Relaxed structures from a DFT study of EtOH adsorbed on bare Si(100), with buckled dimers (p(2×2))

They can include metastable forms and reference structures, such as a clean host or a free molecule. Learned potentials proposed many of the starting structures, and made any amorphous part.

A slab (C2H22OSi56), relaxed in r2SCAN+rVV10 with the first 32 atoms held:
81
Lattice="10.8715 0 0 0 10.8715 0 0 0 30" pbc="T T F"
H 0.814 0.797 5.007
H 6.227 0.815 5
H 1.92 1.904 5.007
H 7.338 1.927 5
H 3.515 3.532 5.007
H 8.969 3.509 5
H 4.622 4.638 5.007
H 10.08 4.62 5
H 6.25 6.233 5.007
H 0.791 6.251 5
H 7.356 7.339 5.007
H 1.903 7.362 5
H 3.533 8.945 5
H 8.951 8.968 5.007
H 4.644 10.056 5
H 10.057 10.074 5.007
Si 0 0 5.929
Si 5.436 0 5.929
Si 2.718 2.718 5.929
Si 8.154 2.718 5.929
Si 0 5.436 5.929
Si 5.436 5.436 5.929
Si 2.718 8.154 5.929
Si 8.154 8.154 5.929
Si 4.077 1.359 7.287
Si 9.513 1.359 7.287
Si 1.359 4.077 7.287
Si 6.795 4.077 7.287
Si 4.077 6.795 7.287
Si 9.513 6.795 7.287
Si 1.359 9.513 7.287
Si 6.795 9.513 7.287
Si 8.142 0.011 8.644
Si 5.482 2.669 8.64
Si 10.829 2.763 8.644
Si 2.707 5.446 8.645
Si 8.17 5.426 8.642
Si 0.043 8.109 8.644
Si 5.39 8.2 8.643
Si 2.727 10.862 8.645
Si 1.343 1.384 9.908
Si 4.098 4.048 9.897
Si 6.777 6.815 9.896
Si 9.53 9.491 9.905
Si 6.815 1.336 10.1
Si 9.498 4.101 10.099
Si 1.377 6.775 10.1
Si 4.053 9.535 10.099
Si 10.866 0.004 11.225
Si 2.714 2.724 11.234
Si 5.441 5.434 11.203
Si 8.143 8.16 11.234
Si 5.423 0.007 11.51
Si 8.152 2.726 11.497
Si 0.007 5.435 11.516
Si 2.718 8.15 11.505
Si 6.638 4.073 12.746
Si 4.219 6.743 12.71
Si 9.657 1.371 12.754
Si 4.087 1.528 12.773
Si 1.391 3.934 12.758
Si 9.508 6.948 12.761
Si 6.766 9.36 12.77
Si 1.212 9.525 12.754
Si 2.025 0.719 13.485
Si 7.445 6.127 13.474
Si 8.818 10.196 13.487
Si 3.351 4.802 13.732
Si 0.447 2.281 14.2
Si 5.019 3.162 14.241
Si 5.849 7.676 14.191
Si 10.398 8.636 14.194
H 2.408 7.338 15.147
H 1.073 6.162 15.191
O 2.912 5.34 15.487
C 1.99 6.483 15.683
H 3.726 5.464 16.003
C 1.808 6.741 17.15
H 1.099 7.56 17.268
H 2.748 7.042 17.619
H 1.413 5.861 17.658

A slab (C2H22OSi56), relaxed in r2SCAN+rVV10 with the first 32 atoms held:
81
Lattice="10.8715 0 0 0 10.8715 0 0 0 30" pbc="T T F"
H 0.814 0.797 5.007
H 6.227 0.815 5
H 1.92 1.904 5.007
H 7.338 1.927 5
H 3.515 3.532 5.007
H 8.969 3.509 5
H 4.622 4.638 5.007
H 10.08 4.62 5
H 6.25 6.233 5.007
H 0.791 6.251 5
H 7.356 7.339 5.007
H 1.903 7.362 5
H 3.533 8.945 5
H 8.951 8.968 5.007
H 4.644 10.056 5
H 10.057 10.074 5.007
Si 0 0 5.929
Si 5.436 0 5.929
Si 2.718 2.718 5.929
Si 8.154 2.718 5.929
Si 0 5.436 5.929
Si 5.436 5.436 5.929
Si 2.718 8.154 5.929
Si 8.154 8.154 5.929
Si 4.077 1.359 7.287
Si 9.513 1.359 7.287
Si 1.359 4.077 7.287
Si 6.795 4.077 7.287
Si 4.077 6.795 7.287
Si 9.513 6.795 7.287
Si 1.359 9.513 7.287
Si 6.795 9.513 7.287
Si 8.143 0.011 8.643
Si 5.483 2.671 8.64
Si 10.829 2.763 8.643
Si 2.709 5.446 8.645
Si 8.165 5.427 8.644
Si 0.047 8.108 8.643
Si 5.39 8.199 8.644
Si 2.728 10.858 8.644
Si 1.342 1.379 9.903
Si 4.101 4.052 9.899
Si 6.769 6.811 9.903
Si 9.534 9.492 9.899
Si 6.816 1.337 10.099
Si 9.494 4.1 10.097
Si 1.381 6.776 10.1
Si 4.053 9.532 10.101
Si 10.867 0.003 11.226
Si 2.717 2.718 11.222
Si 5.429 5.439 11.226
Si 8.149 8.158 11.222
Si 5.426 0.007 11.506
Si 8.15 2.726 11.5
Si 0.007 5.434 11.506
Si 2.722 8.149 11.515
Si 1.394 3.932 12.735
Si 9.51 6.946 12.748
Si 9.662 1.377 12.757
Si 4.083 1.524 12.768
Si 6.635 4.07 12.755
Si 4.216 6.755 12.75
Si 6.782 9.366 12.754
Si 1.211 9.521 12.758
Si 2.022 0.716 13.482
Si 7.451 6.126 13.469
Si 8.831 10.199 13.483
Si 3.334 4.805 13.742
Si 0.454 2.292 14.195
Si 5.006 3.162 14.238
Si 5.881 7.691 14.187
Si 10.398 8.625 14.191
H 1.191 6.303 15.064
O 2.824 5.168 15.506
H 3.057 7.888 15.599
C 1.819 6.161 15.944
H 3.529 5.015 16.153
C 2.469 7.435 16.399
H 1.234 5.668 16.72
H 1.686 8.138 16.689
H 3.12 7.27 17.261

A slab (C2H22OSi56), relaxed in r2SCAN+rVV10 with the first 32 atoms held:
81
Lattice="10.8715 0 0 0 10.8715 0 0 0 30" pbc="T T F"
H 0.814 0.797 5.007
H 6.227 0.815 5
H 1.92 1.904 5.007
H 7.338 1.927 5
H 3.515 3.532 5.007
H 8.969 3.509 5
H 4.622 4.638 5.007
H 10.08 4.62 5
H 6.25 6.233 5.007
H 0.791 6.251 5
H 7.356 7.339 5.007
H 1.903 7.362 5
H 3.533 8.945 5
H 8.951 8.968 5.007
H 4.644 10.056 5
H 10.057 10.074 5.007
Si 0 0 5.929
Si 5.436 0 5.929
Si 2.718 2.718 5.929
Si 8.154 2.718 5.929
Si 0 5.436 5.929
Si 5.436 5.436 5.929
Si 2.718 8.154 5.929
Si 8.154 8.154 5.929
Si 4.077 1.359 7.287
Si 9.513 1.359 7.287
Si 1.359 4.077 7.287
Si 6.795 4.077 7.287
Si 4.077 6.795 7.287
Si 9.513 6.795 7.287
Si 1.359 9.513 7.287
Si 6.795 9.513 7.287
Si 8.143 0.012 8.644
Si 5.485 2.672 8.64
Si 10.825 2.764 8.643
Si 2.708 5.447 8.645
Si 8.164 5.428 8.645
Si 0.045 8.111 8.644
Si 5.391 8.196 8.644
Si 2.728 10.856 8.642
Si 1.339 1.377 9.896
Si 4.106 4.056 9.897
Si 6.77 6.811 9.907
Si 9.534 9.495 9.904
Si 6.818 1.339 10.1
Si 9.491 4.101 10.099
Si 1.379 6.777 10.1
Si 4.053 9.528 10.099
Si 10.866 0.01 11.233
Si 2.719 2.713 11.204
Si 5.43 5.44 11.233
Si 8.15 8.159 11.225
Si 5.428 0.002 11.497
Si 8.147 2.731 11.509
Si 0.003 5.436 11.506
Si 2.719 8.148 11.515
Si 4.08 1.516 12.746
Si 1.41 3.935 12.712
Si 9.665 1.387 12.769
Si 6.626 4.068 12.772
Si 4.22 6.763 12.756
Si 9.501 6.942 12.755
Si 6.782 9.368 12.754
Si 1.205 9.517 12.76
Si 2.026 0.708 13.474
Si 7.434 6.13 13.484
Si 8.828 10.207 13.486
Si 3.351 4.804 13.731
Si 0.476 2.303 14.191
Si 4.991 3.137 14.24
Si 5.871 7.707 14.2
Si 10.389 8.627 14.194
H 1.911 7.034 15.138
H 0.793 5.652 15.225
O 2.826 5.249 15.486
C 1.655 6.133 15.694
H 2.752 4.442 16.024
C 1.466 6.386 17.16
H 0.625 7.07 17.283
H 2.353 6.842 17.597
H 1.228 5.464 17.696

A slab (C2H22OSi56), relaxed in r2SCAN+rVV10 with the first 32 atoms held:
81
Lattice="10.8715 0 0 0 10.8715 0 0 0 30" pbc="T T F"
H 0.814 0.797 5.007
H 6.227 0.815 5
H 1.92 1.904 5.007
H 7.338 1.927 5
H 3.515 3.532 5.007
H 8.969 3.509 5
H 4.622 4.638 5.007
H 10.08 4.62 5
H 6.25 6.233 5.007
H 0.791 6.251 5
H 7.356 7.339 5.007
H 1.903 7.362 5
H 3.533 8.945 5
H 8.951 8.968 5.007
H 4.644 10.056 5
H 10.057 10.074 5.007
Si 0 0 5.929
Si 5.436 0 5.929
Si 2.718 2.718 5.929
Si 8.154 2.718 5.929
Si 0 5.436 5.929
Si 5.436 5.436 5.929
Si 2.718 8.154 5.929
Si 8.154 8.154 5.929
Si 4.077 1.359 7.287
Si 9.513 1.359 7.287
Si 1.359 4.077 7.287
Si 6.795 4.077 7.287
Si 4.077 6.795 7.287
Si 9.513 6.795 7.287
Si 1.359 9.513 7.287
Si 6.795 9.513 7.287
Si 8.142 0.009 8.646
Si 5.483 2.665 8.639
Si 10.829 2.763 8.646
Si 2.707 5.445 8.645
Si 8.175 5.423 8.64
Si 0.039 8.11 8.644
Si 5.391 8.201 8.642
Si 2.726 10.867 8.646
Si 1.344 1.389 9.915
Si 4.097 4.044 9.894
Si 6.788 6.818 9.886
Si 9.528 9.491 9.911
Si 6.815 1.334 10.102
Si 9.496 4.097 10.103
Si 1.372 6.774 10.096
Si 4.056 9.541 10.096
Si -0.001 0.001 11.229
Si 2.712 2.733 11.246
Si 5.461 5.424 11.18
Si 8.139 8.159 11.242
Si 5.425 0.009 11.517
Si 8.149 2.719 11.504
Si 0.001 5.435 11.517
Si 2.714 8.156 11.488
Si 4.232 6.747 12.65
Si 9.65 1.353 12.758
Si 4.087 1.534 12.778
Si 1.386 3.947 12.771
Si 6.63 4.068 12.75
Si 9.505 6.943 12.767
Si 6.764 9.36 12.786
Si 1.215 9.517 12.756
Si 2.03 0.71 13.482
Si 7.442 6.119 13.476
Si 8.834 10.168 13.505
Si 3.345 4.851 13.716
Si 0.447 2.269 14.192
Si 4.995 3.181 14.247
Si 5.827 7.663 14.182
Si 10.424 8.605 14.208
O 2.937 5.697 15.344
H 3.622 6.37 15.537
H 1.779 4.265 16.209
C 2.555 4.947 16.559
H 3.426 4.37 16.872
H 1.21 6.484 17.226
C 2.062 5.915 17.597
H 2.85 6.608 17.899
H 1.751 5.358 18.482
